Relaxed crystal structures

CuV2O6 (P-1), relaxed in PBEsol:
{"group": "P-1", "cell": {"a": 3.587, "b": 4.967, "c": 6.729, "alpha": 99.99, "beta": 93.92, "gamma": 74.83}, "sites": [["Cu", "1a", 0, 0, 0], ["V", "2i", 0.7819, 0.4707, 0.6845], ["O", "2i", 0.908, 0.1604, 0.7629], ["O", "2i", 0.7205, 0.7295, 0.8826], ["O", "2i", 0.7359, 0.5017, 0.393]]}
